Relaxed crystal structures

KInAl2Se4 (I422), relaxed in r2SCAN+rVV10:
{"group": "I422", "cell": {"a": 7.952, "c": 6.415}, "sites": [["In", "2a", 0, 0, 0], ["K", "2b", 0, 0, 0.5], ["Al", "4c", 0, 0.5, 0], ["Se", "8j", 0.1609, 0.6609, 0.25]]}

InAlSe2 (I-4m2), relaxed in r2SCAN:
{"group": "I-4m2", "cell": {"a": 3.829, "c": 14.15}, "sites": [["In", "2a", 0, 0, 0], ["Al", "2c", 0, 0.5, 0.25], ["Se", "4e", 0, 0, 0.354]]}

NaInAl2Se4 (I422), relaxed in r2SCAN:
{"group": "I422", "cell": {"a": 7.9, "c": 6.34}, "sites": [["Na", "2a", 0, 0, 0], ["In", "2b", 0, 0, 0.5], ["Al", "4c", 0, 0.5, 0], ["Se", "8j", 0.3371, 0.8371, 0.25]]}

Ba2YInSe5 (Cmc21), relaxed in r2SCAN:
{"group": "Cmc2_1", "cell": {"a": 4.288, "b": 19.012, "c": 13.43}, "sites": [["Ba", "4a", 0, 0.8825, 0.311], ["Ba", "4a", 0, 0.132, 0.1776], ["Y", "4a", 0, 0.7894, 0.9729], ["In", "4a", 0, 0.4462, 0.0556], ["Se", "4a", 0, 0.5043, 0.2248], ["Se", "4a", 0, 0.9493, 0.9431], ["Se", "4a", 0, 0.6447, 0.9912], ["Se", "4a", 0, 0.3126, 0.1211], ["Se", "4a", 0, 0.2909, 0.8335]]}
